Relaxed surfaces of Te2SbNi2 (P63mc)

Miller indices refer to the conventional cell with roughly a = 7.8 Å, c = 16.3 Å. A slab's termination, or an adsorbate's site, needn't be the most stable one. Unless it was free, the lattice is the bulk crystal's, which may come from another functional.

A (0001) slab with C added as an adsorbate (1 C, 16 Ni, 8 Sb and 16 Te atoms), relaxed in RPBE with the first 28 atoms held:
41
Lattice="7.8011 0 0 -3.9006 6.756 0 0 0 27.6372" pbc="T T F"
Te 0 2.221 5.857
Te 3.901 2.252 5.922
Te -1.977 5.645 5.857
Te 1.977 5.645 5.857
Ni -1.932 3.389 7.147
Ni 1.932 3.389 7.147
Ni 0 6.735 7.147
Ni 0 0 7.178
Te 0 4.504 8.447
Sb 1.963 1.133 8.532
Sb 5.838 1.133 8.532
Sb 3.901 4.49 8.532
Ni 0 0 9.857
Ni -1.927 3.391 9.865
Ni 1.927 3.391 9.865
Ni 0 6.729 9.865
Te 0 2.233 11.13
Sb 3.901 2.252 11.131
Te -1.967 5.639 11.13
Te 1.967 5.639 11.13
Te 1.941 1.121 14.007
Te 5.86 1.121 14.007
Te 3.901 4.515 14.007
Te 0 4.504 14.083
Ni 0 0 15.291
Ni 3.901 0.017 15.281
Ni 1.965 3.37 15.281
Ni 5.836 3.37 15.281
Sb 0 2.23 16.601
Te 3.901 2.334 16.639
Sb -1.923 5.657 16.659
Sb 1.923 5.657 16.659
Ni 3.901 0.167 17.988
Ni 3.901 6.744 17.982
Ni -1.736 3.468 18.1
Ni 1.736 3.468 18.1
C 0 3.945 18.619
Te 1.883 1.12 19.319
Te 5.918 1.12 19.319
Te 3.901 4.507 19.274
Sb 0 5.435 20.114

A (0001) slab with C added as an adsorbate (1 C, 16 Ni, 8 Sb and 16 Te atoms), relaxed in RPBE with the first 28 atoms held:
41
Lattice="7.8011 0 0 -3.9006 6.756 0 0 0 27.6372" pbc="T T F"
Te 0 2.221 5.857
Te 3.901 2.252 5.922
Te -1.977 5.645 5.857
Te 1.977 5.645 5.857
Ni -1.932 3.389 7.147
Ni 1.932 3.389 7.147
Ni 0 6.735 7.147
Ni 0 0 7.178
Te 0 4.504 8.447
Sb 1.963 1.133 8.532
Sb 5.838 1.133 8.532
Sb 3.901 4.49 8.532
Ni 0 0 9.857
Ni -1.927 3.391 9.865
Ni 1.927 3.391 9.865
Ni 0 6.729 9.865
Te 0 2.233 11.13
Sb 3.901 2.252 11.131
Te -1.967 5.639 11.13
Te 1.967 5.639 11.13
Te 1.941 1.121 14.007
Te 5.86 1.121 14.007
Te 3.901 4.515 14.007
Te 0 4.504 14.083
Ni 0 0 15.291
Ni 3.901 0.017 15.281
Ni 1.965 3.37 15.281
Ni 5.836 3.37 15.281
Sb -0.035 2.247 16.641
Te 3.919 2.242 16.567
Sb 1.936 5.664 16.642
Sb -1.941 5.625 16.764
Ni 1.968 3.368 17.872
Ni 7.778 0.014 18.045
Ni 3.963 0.071 18.039
Ni 5.822 3.288 18.038
Te 5.886 1.106 19.387
Sb -0.012 4.512 19.387
Te 1.955 1.155 19.454
Te 3.879 4.486 19.456
C 1.913 3.4 19.779

A (0001) slab (16 Ni, 8 Sb and 16 Te atoms), relaxed in RPBE with the first 28 atoms held:
40
Lattice="7.8011 0 0 -3.9006 6.756 0 0 0 27.6372" pbc="T T F"
Te 0 2.221 5.857
Te 3.901 2.252 5.922
Te -1.977 5.645 5.857
Te 1.977 5.645 5.857
Ni -1.932 3.389 7.147
Ni 1.932 3.389 7.147
Ni 0 6.735 7.147
Ni 0 0 7.178
Te 0 4.504 8.447
Sb 1.963 1.133 8.532
Sb 5.838 1.133 8.532
Sb 3.901 4.49 8.532
Ni 0 0 9.857
Ni -1.927 3.391 9.865
Ni 1.927 3.391 9.865
Ni 0 6.729 9.865
Te 0 2.233 11.13
Sb 3.901 2.252 11.131
Te -1.967 5.639 11.13
Te 1.967 5.639 11.13
Te 1.941 1.121 14.007
Te 5.86 1.121 14.007
Te 3.901 4.515 14.007
Te 0 4.504 14.083
Ni 0 0 15.291
Ni 3.901 0.017 15.281
Ni 1.965 3.37 15.281
Ni 5.836 3.37 15.281
Te 3.901 2.255 16.601
Sb 0 2.276 16.708
Sb -1.931 5.622 16.707
Sb 1.931 5.622 16.707
Ni 0 0.003 17.983
Ni 3.901 0.046 17.995
Ni 1.983 3.363 17.997
Ni 5.818 3.363 17.997
Te 1.931 1.12 19.295
Te 5.87 1.12 19.295
Sb 0 4.512 19.259
Te 3.901 4.528 19.296

A (0001) slab with CH3 added as an adsorbate (1 C, 3 H, 16 Ni, 8 Sb and 16 Te atoms), relaxed in RPBE with the first 28 atoms held:
44
Lattice="7.8011 0 0 -3.9006 6.756 0 0 0 27.6372" pbc="T T F"
Te 0 2.221 5.857
Te 3.901 2.252 5.922
Te -1.977 5.645 5.857
Te 1.977 5.645 5.857
Ni -1.932 3.389 7.147
Ni 1.932 3.389 7.147
Ni 0 6.735 7.147
Ni 0 0 7.178
Te 0 4.504 8.447
Sb 1.963 1.133 8.532
Sb 5.838 1.133 8.532
Sb 3.901 4.49 8.532
Ni 0 0 9.857
Ni -1.927 3.391 9.865
Ni 1.927 3.391 9.865
Ni 0 6.729 9.865
Te 0 2.233 11.13
Sb 3.901 2.252 11.131
Te -1.967 5.639 11.13
Te 1.967 5.639 11.13
Te 1.941 1.121 14.007
Te 5.86 1.121 14.007
Te 3.901 4.515 14.007
Te 0 4.504 14.083
Ni 0 0 15.291
Ni 3.901 0.017 15.281
Ni 1.965 3.37 15.281
Ni 5.836 3.37 15.281
Sb 0 2.24 16.645
Te 3.901 2.252 16.604
Sb -1.961 5.636 16.645
Sb 1.961 5.636 16.645
Ni 0 0 17.986
Ni 3.9 0.048 18.007
Ni 1.992 3.354 18.007
Ni 5.809 3.354 18.007
Sb 0 4.504 19.133
Te 1.923 1.111 19.293
Te 5.878 1.11 19.293
Te 3.901 4.535 19.293
C 0 4.504 21.341
H -0.104 3.469 21.683
H 0.948 4.932 21.683
H -0.844 5.111 21.683

A (0001) slab with CH3 added as an adsorbate (1 C, 3 H, 16 Ni, 8 Sb and 16 Te atoms), relaxed in RPBE with the first 28 atoms held:
44
Lattice="7.8011 0 0 -3.9006 6.756 0 0 0 27.6372" pbc="T T F"
Te 1.934 1.117 5.84
Te 5.867 1.117 5.84
Te 3.901 4.522 5.84
Sb 0 4.504 5.879
Ni 3.901 0.041 7.142
Ni 1.985 3.358 7.142
Ni 5.816 3.358 7.142
Ni 0 0 7.152
Sb 0 2.275 8.424
Sb -1.93 5.619 8.424
Sb 1.93 5.619 8.424
Te 3.901 2.252 8.533
Ni 0 0 9.846
Ni 3.901 0.017 9.856
Ni 1.965 3.37 9.856
Ni 5.836 3.37 9.856
Te 1.941 1.121 11.131
Te 5.86 1.121 11.131
Te 0 4.504 11.054
Te 3.901 4.515 11.131
Te 0 2.233 14.007
Sb 3.901 2.252 14.007
Te -1.967 5.639 14.007
Te 1.967 5.639 14.007
Ni 0 0 15.28
Ni -1.927 3.391 15.272
Ni 1.927 3.391 15.272
Ni 0 6.729 15.272
Sb 1.973 1.129 16.574
Sb 5.827 1.128 16.573
Sb 3.9 4.484 16.593
Te 0 4.514 16.663
Ni 1.962 3.398 18.017
Ni 5.838 3.397 18.014
Ni -0.001 6.736 18
Ni 3.898 6.714 17.984
Te -0.004 2.205 19.205
Te 3.9 2.241 19.228
Te -1.965 5.638 19.296
Te 1.962 5.638 19.297
C -0.027 2.078 21.417
H -0.041 1.019 21.693
H -0.931 2.593 21.755
H 0.877 2.576 21.782
